Relaxed structures from a DFT study of the etch step (*Ge)2(*SiF)SiF + HF(g) → (*Ge)(*SiF)SiF2 + *GeH (HF breaking the Si-Ge back bond; Ge in place of two of the site's Si neighbours) on Si(100)-(2×1), with one F on each dimer atom

They can include metastable forms, forms that only their symmetry keeps from distorting, and reference structures, such as a clean host or a free molecule. Many lattices were held, and may come from another functional. Learned potentials proposed many of the starting structures, and made any amorphous part.

A slab (9 F, 2 Ge, 17 H and 54 Si atoms), relaxed in r2SCAN+rVV10 with the first 32 atoms held:
82
Lattice="10.8715 0 0 0 10.8715 0 0 0 25" pbc="T T F"
H 0.806 0.806 6.004
H 6.24 0.804 6
H 1.912 1.912 6.004
H 7.35 1.914 6
H 3.523 3.523 6.004
H 8.957 3.522 6
H 4.63 4.63 6.004
H 10.068 4.632 6
H 0.804 6.24 6
H 6.241 6.241 6.004
H 1.914 7.35 6
H 7.348 7.348 6.004
H 3.522 8.957 6
H 8.959 8.959 6.004
H 4.632 10.068 6
H 10.066 10.066 6.004
Si 0 0 6.927
Si 5.436 0 6.927
Si 2.718 2.718 6.927
Si 8.154 2.718 6.927
Si 0 5.436 6.927
Si 5.436 5.436 6.927
Si 2.718 8.154 6.927
Si 8.154 8.154 6.927
Si 4.077 1.359 8.286
Si 9.513 1.359 8.286
Si 1.359 4.077 8.286
Si 6.795 4.077 8.286
Si 4.077 6.795 8.286
Si 9.513 6.795 8.286
Si 1.359 9.513 8.286
Si 6.795 9.513 8.286
Si 8.134 0.019 9.644
Si 5.458 2.697 9.64
Si 10.853 2.739 9.642
Si 8.172 5.418 9.641
Si 2.698 5.455 9.643
Si 0.017 8.137 9.639
Si 5.418 8.17 9.644
Si 2.738 10.851 9.639
Si 1.362 1.358 10.925
Si 4.082 4.074 10.926
Si 6.797 6.793 10.936
Si 9.51 9.51 10.933
Si 6.795 1.36 11.07
Si 9.512 4.081 11.065
Si 1.353 6.798 11.062
Si 4.075 9.511 11.065
Si 2.733 2.705 12.243
Si 10.87 0.005 12.254
Si 5.442 5.426 12.255
Si 8.158 8.148 12.267
Si 2.698 8.167 12.448
Si 8.155 2.725 12.459
Si 10.853 5.458 12.452
Si 5.435 10.866 12.458
Si 9.557 1.299 13.723
Si 4.02 1.405 13.722
Ge 1.408 4.03 13.741
Si 6.742 4.133 13.73
Si 6.856 9.462 13.725
Si 1.292 9.57 13.724
Ge 4.123 6.753 13.766
Si 9.454 6.85 13.751
Si 2.216 0.49 14.932
Si 0.493 2.183 14.923
Si 4.953 3.194 14.934
Si 7.65 5.934 14.947
Si 10.366 8.661 14.941
Si 8.655 10.371 14.927
Si 3.246 4.899 14.98
Si 5.973 7.669 14.953
F 10.789 5.304 16.091
F 2.606 0.107 16.44
F 0.104 2.625 16.441
F 5.361 2.778 16.429
F 8.268 10.777 16.431
F 2.884 5.25 16.501
F 7.975 5.524 16.464
F 5.594 8.058 16.461
F 10.759 8.317 16.455
H 10.745 4.534 16.615

A slab (9 F, 2 Ge, 17 H and 54 Si atoms), relaxed in r2SCAN+rVV10 with the first 32 atoms held:
82
Lattice="10.8715 0 0 0 10.8715 0 0 0 25" pbc="T T F"
H 0.806 0.806 6.004
H 6.24 0.804 6
H 1.912 1.912 6.004
H 7.35 1.914 6
H 3.523 3.523 6.004
H 8.957 3.522 6
H 4.63 4.63 6.004
H 10.068 4.632 6
H 0.804 6.24 6
H 6.241 6.241 6.004
H 1.914 7.35 6
H 7.348 7.348 6.004
H 3.522 8.957 6
H 8.959 8.959 6.004
H 4.632 10.068 6
H 10.066 10.066 6.004
Si 0 0 6.927
Si 5.436 0 6.927
Si 2.718 2.718 6.927
Si 8.154 2.718 6.927
Si 0 5.436 6.927
Si 5.436 5.436 6.927
Si 2.718 8.154 6.927
Si 8.154 8.154 6.927
Si 4.077 1.359 8.286
Si 9.513 1.359 8.286
Si 1.359 4.077 8.286
Si 6.795 4.077 8.286
Si 4.077 6.795 8.286
Si 9.513 6.795 8.286
Si 1.359 9.513 8.286
Si 6.795 9.513 8.286
Si 8.133 0.022 9.64
Si 5.455 2.698 9.643
Si 10.854 2.737 9.643
Si 8.173 5.416 9.64
Si 2.701 5.453 9.644
Si 0.019 8.134 9.639
Si 5.415 8.172 9.642
Si 2.736 10.853 9.64
Si 1.364 1.361 10.932
Si 4.078 4.073 10.935
Si 6.795 6.794 10.928
Si 9.512 9.514 10.923
Si 6.795 1.359 11.07
Si 9.514 4.08 11.065
Si 1.357 6.793 11.062
Si 4.073 9.512 11.065
Si 8.152 8.158 12.248
Si 0 -0.001 12.251
Si 2.722 2.714 12.262
Si 5.447 5.427 12.255
Si 2.7 8.163 12.449
Si 8.16 2.719 12.458
Si 10.862 5.449 12.453
Si 5.432 10.868 12.459
Si 9.565 1.296 13.718
Si 4.02 1.407 13.726
Si 6.744 4.125 13.728
Si 9.46 6.863 13.714
Si 6.855 9.462 13.72
Si 1.294 9.565 13.724
Ge 1.394 4.023 13.783
Ge 4.127 6.748 13.767
Si 2.218 0.484 14.931
Si 4.95 3.197 14.939
Si 7.663 5.944 14.903
Si 10.356 8.665 14.93
Si 8.651 10.375 14.92
Si 0.483 2.164 14.961
Si 3.244 4.905 14.993
Si 5.976 7.67 14.954
F 10.754 5.367 16.078
F 2.621 0.082 16.432
F 5.368 2.791 16.435
F 8.117 5.549 16.42
F 8.26 10.766 16.427
F 0.077 2.484 16.478
F 2.913 5.281 16.512
F 5.617 8.049 16.469
F 10.714 8.301 16.45
H 9.962 5.363 16.573

A slab (9 F, 2 Ge, 17 H and 54 Si atoms), relaxed in r2SCAN+rVV10 with the first 32 atoms held:
82
Lattice="10.8715 0 0 0 10.8715 0 0 0 25" pbc="T T F"
H 0.806 0.806 6.004
H 6.24 0.804 6
H 1.912 1.912 6.004
H 7.35 1.914 6
H 3.523 3.523 6.004
H 8.957 3.522 6
H 4.63 4.63 6.004
H 10.068 4.632 6
H 0.804 6.24 6
H 6.241 6.241 6.004
H 1.914 7.35 6
H 7.348 7.348 6.004
H 3.522 8.957 6
H 8.959 8.959 6.004
H 4.632 10.068 6
H 10.066 10.066 6.004
Si 0 0 6.927
Si 5.436 0 6.927
Si 2.718 2.718 6.927
Si 8.154 2.718 6.927
Si 0 5.436 6.927
Si 5.436 5.436 6.927
Si 2.718 8.154 6.927
Si 8.154 8.154 6.927
Si 4.077 1.359 8.286
Si 9.513 1.359 8.286
Si 1.359 4.077 8.286
Si 6.795 4.077 8.286
Si 4.077 6.795 8.286
Si 9.513 6.795 8.286
Si 1.359 9.513 8.286
Si 6.795 9.513 8.286
Si 8.132 0.021 9.641
Si 5.455 2.698 9.643
Si 10.853 2.739 9.642
Si 8.173 5.417 9.64
Si 2.701 5.452 9.643
Si 0.019 8.134 9.639
Si 5.417 8.171 9.643
Si 2.737 10.853 9.64
Si 1.36 1.36 10.928
Si 4.079 4.073 10.935
Si 6.794 6.79 10.931
Si 9.508 9.511 10.924
Si 6.795 1.36 11.07
Si 9.512 4.079 11.065
Si 1.362 6.797 11.061
Si 4.074 9.511 11.064
Si 10.867 0 12.245
Si 2.722 2.71 12.258
Si 5.444 5.427 12.258
Si 8.151 8.155 12.254
Si 10.86 5.455 12.446
Si 8.157 2.721 12.461
Si 2.705 8.163 12.452
Si 5.434 10.866 12.457
Si 9.564 1.297 13.717
Si 4.027 1.411 13.727
Si 6.748 4.133 13.729
Si 9.458 6.858 13.723
Si 6.856 9.463 13.723
Si 1.29 9.564 13.712
Ge 1.4 4.034 13.772
Ge 4.135 6.756 13.774
Si 2.207 0.49 14.9
Si 4.955 3.204 14.938
Si 7.668 5.935 14.934
Si 10.362 8.666 14.928
Si 8.655 10.374 14.919
Si 0.483 2.177 14.952
Si 3.251 4.912 14.992
Si 5.987 7.669 14.962
F 2.787 8.272 16.051
F 2.599 0.028 16.415
F 5.356 2.786 16.435
F 8.071 5.532 16.434
F 10.72 8.303 16.449
F 8.272 10.77 16.427
F 0.101 2.527 16.469
F 2.882 5.248 16.511
F 5.659 8.069 16.48
H 2.788 9.072 16.532

A slab (9 F, 2 Ge, 17 H and 54 Si atoms), relaxed in r2SCAN+rVV10 with the first 32 atoms held:
82
Lattice="10.8715 0 0 0 10.8715 0 0 0 25" pbc="T T F"
H 0.806 0.806 6.004
H 6.24 0.804 6
H 1.912 1.912 6.004
H 7.35 1.914 6
H 3.523 3.523 6.004
H 8.957 3.522 6
H 4.63 4.63 6.004
H 10.068 4.632 6
H 0.804 6.24 6
H 6.241 6.241 6.004
H 1.914 7.35 6
H 7.348 7.348 6.004
H 3.522 8.957 6
H 8.959 8.959 6.004
H 4.632 10.068 6
H 10.066 10.066 6.004
Si 0 0 6.927
Si 5.436 0 6.927
Si 2.718 2.718 6.927
Si 8.154 2.718 6.927
Si 0 5.436 6.927
Si 5.436 5.436 6.927
Si 2.718 8.154 6.927
Si 8.154 8.154 6.927
Si 4.077 1.359 8.286
Si 9.513 1.359 8.286
Si 1.359 4.077 8.286
Si 6.795 4.077 8.286
Si 4.077 6.795 8.286
Si 9.513 6.795 8.286
Si 1.359 9.513 8.286
Si 6.795 9.513 8.286
Si 8.13 0.022 9.641
Si 5.455 2.697 9.642
Si 10.855 2.738 9.644
Si 8.175 5.416 9.64
Si 2.701 5.45 9.642
Si 0.018 8.134 9.638
Si 5.416 8.175 9.642
Si 2.736 10.855 9.642
Si 1.365 1.364 10.935
Si 4.077 4.071 10.935
Si 6.798 6.795 10.924
Si 9.508 9.513 10.923
Si 6.792 1.359 11.072
Si 9.512 4.076 11.067
Si 1.357 6.792 11.057
Si 4.078 9.52 11.066
Si 10.864 0.004 12.245
Si 5.449 5.427 12.244
Si 2.73 2.709 12.272
Si 8.15 8.157 12.252
Si 10.862 5.448 12.45
Si 2.703 8.164 12.435
Si 5.431 0.005 12.471
Si 8.152 2.721 12.462
Si 9.556 1.292 13.721
Si 6.737 4.135 13.724
Ge 4.133 6.752 13.746
Si 9.455 6.854 13.717
Si 6.856 9.463 13.726
Si 1.293 9.565 13.699
Si 4.023 1.415 13.756
Ge 1.403 4.03 13.785
Si 2.217 0.461 14.935
Si 0.489 2.153 14.939
Si 7.663 5.935 14.927
Si 5.977 7.666 14.949
Si 10.371 8.655 14.917
Si 8.659 10.363 14.926
Si 4.957 3.214 14.965
Si 3.25 4.93 15.001
F 5.44 2.806 16.435
F 8.069 5.533 16.427
F 10.768 8.266 16.422
F 2.58 10.842 16.416
F 8.282 10.756 16.437
F 0.095 2.529 16.47
F 2.862 5.423 16.474
F 5.596 8.048 16.459
F 2.692 2.708 17.078
H 1.823 2.811 17.394

A slab (9 F, 2 Ge, 17 H and 54 Si atoms), relaxed in r2SCAN+rVV10 with the first 32 atoms held:
82
Lattice="10.8715 0 0 0 10.8715 0 0 0 25" pbc="T T F"
H 0.806 0.806 6.004
H 6.24 0.804 6
H 1.912 1.912 6.004
H 7.35 1.914 6
H 3.523 3.523 6.004
H 8.957 3.522 6
H 4.63 4.63 6.004
H 10.068 4.632 6
H 0.804 6.24 6
H 6.241 6.241 6.004
H 1.914 7.35 6
H 7.348 7.348 6.004
H 3.522 8.957 6
H 8.959 8.959 6.004
H 4.632 10.068 6
H 10.066 10.066 6.004
Si 0 0 6.927
Si 5.436 0 6.927
Si 2.718 2.718 6.927
Si 8.154 2.718 6.927
Si 0 5.436 6.927
Si 5.436 5.436 6.927
Si 2.718 8.154 6.927
Si 8.154 8.154 6.927
Si 4.077 1.359 8.286
Si 9.513 1.359 8.286
Si 1.359 4.077 8.286
Si 6.795 4.077 8.286
Si 4.077 6.795 8.286
Si 9.513 6.795 8.286
Si 1.359 9.513 8.286
Si 6.795 9.513 8.286
Si 8.134 0.023 9.642
Si 5.457 2.706 9.644
Si 10.858 2.732 9.634
Si 8.147 5.427 9.632
Si 2.704 5.456 9.644
Si 0.029 8.137 9.639
Si 2.745 10.833 9.648
Si 5.415 8.168 9.651
Si 1.368 1.348 10.919
Si 4.091 4.094 10.94
Si 9.522 9.517 10.919
Si 9.482 4.072 11.016
Si 6.777 6.788 10.955
Si 6.793 1.366 11.068
Si 1.368 6.797 11.067
Si 4.073 9.484 11.098
Si 2.733 2.712 12.224
Si 8.157 8.169 12.239
Si 5.438 5.424 12.316
Si 0.013 10.869 12.254
Si 10.799 5.46 12.372
Si 5.428 0.011 12.456
Si 8.173 2.723 12.45
Si 2.715 8.119 12.52
Ge 1.291 3.982 13.628
Si 9.586 1.307 13.718
Si 4.009 1.431 13.716
Si 6.796 4.138 13.743
Si 9.464 6.872 13.7
Si 6.898 9.513 13.693
Si 1.31 9.575 13.738
Ge 4.183 6.745 13.9
H 2.242 4.942 14.358
Si 2.221 0.508 14.942
Si 7.703 5.968 14.95
Si 10.373 8.665 14.922
Si 8.68 10.391 14.922
Si 0.486 2.191 14.965
Si 5.108 3.07 14.992
Si 6.068 7.754 14.963
Si 3.984 5.07 15.666
F 5.699 2.388 16.321
F 2.632 0.121 16.442
F 8.154 5.564 16.431
F 5.726 8.255 16.446
F 10.752 8.257 16.426
F 8.285 10.772 16.427
F 0.094 2.595 16.462
F 2.692 4.978 16.59
F 5.111 5.577 16.697

A slab (9 F, 2 Ge, 17 H and 54 Si atoms), relaxed in r2SCAN+rVV10 with the first 32 atoms held:
82
Lattice="10.8715 0 0 0 10.8715 0 0 0 25" pbc="T T F"
H 0.806 0.806 6.004
H 6.24 0.804 6
H 1.912 1.912 6.004
H 7.35 1.914 6
H 3.523 3.523 6.004
H 8.958 3.522 6
H 4.63 4.63 6.004
H 10.068 4.632 6
H 0.804 6.24 6
H 6.241 6.241 6.004
H 7.348 7.348 6.004
H 1.914 7.35 6
H 3.522 8.958 6
H 8.959 8.959 6.004
H 4.632 10.068 6
H 10.066 10.066 6.004
Si 0 0 6.927
Si 5.436 0 6.927
Si 2.718 2.718 6.927
Si 8.154 2.718 6.927
Si 0 5.436 6.927
Si 5.436 5.436 6.927
Si 2.718 8.154 6.927
Si 8.154 8.154 6.927
Si 4.077 1.359 8.286
Si 9.513 1.359 8.286
Si 1.359 4.077 8.286
Si 6.795 4.077 8.286
Si 4.077 6.795 8.286
Si 9.513 6.795 8.286
Si 1.359 9.513 8.286
Si 6.795 9.513 8.286
Si 2.726 0.007 9.631
Si 8.13 0.021 9.642
Si 5.447 2.698 9.644
Si 2.697 5.45 9.644
Si 8.192 5.41 9.648
Si 0.017 8.124 9.638
Si 5.422 8.168 9.634
Si 10.857 2.739 9.651
Si 4.058 4.062 10.942
Si 6.803 6.786 10.92
Si 9.507 9.502 10.917
Si 1.366 1.378 10.955
Si 4.083 9.546 11.014
Si 6.789 1.363 11.068
Si 9.54 4.081 11.098
Si 1.357 6.786 11.068
Si 5.435 5.423 12.228
Si 10.854 10.869 12.235
Si 2.727 2.717 12.319
Si 8.155 8.141 12.254
Si 2.694 8.231 12.369
Si 5.433 10.854 12.449
Si 8.141 2.729 12.458
Si 0.032 5.44 12.521
Ge 4.165 6.869 13.631
Si 9.511 1.256 13.69
Si 4.017 1.359 13.743
Si 6.717 4.147 13.718
Si 9.447 6.843 13.738
Si 6.846 9.44 13.718
Si 1.28 9.562 13.695
Ge 1.403 3.97 13.903
H 3.202 5.928 14.369
Si 2.185 0.449 14.947
Si 7.642 5.933 14.944
Si 10.361 8.652 14.919
Si 8.635 10.346 14.919
Si 0.397 2.083 14.964
Si 5.082 3.043 14.997
Si 5.959 7.67 14.967
Si 3.079 4.162 15.674
F 5.767 2.447 16.323
F 10.766 2.423 16.446
F 8.033 5.52 16.443
F 10.775 8.27 16.421
F 8.254 10.745 16.423
F 2.589 10.865 16.427
F 5.553 8.064 16.462
F 3.172 5.451 16.601
F 2.571 3.032 16.7
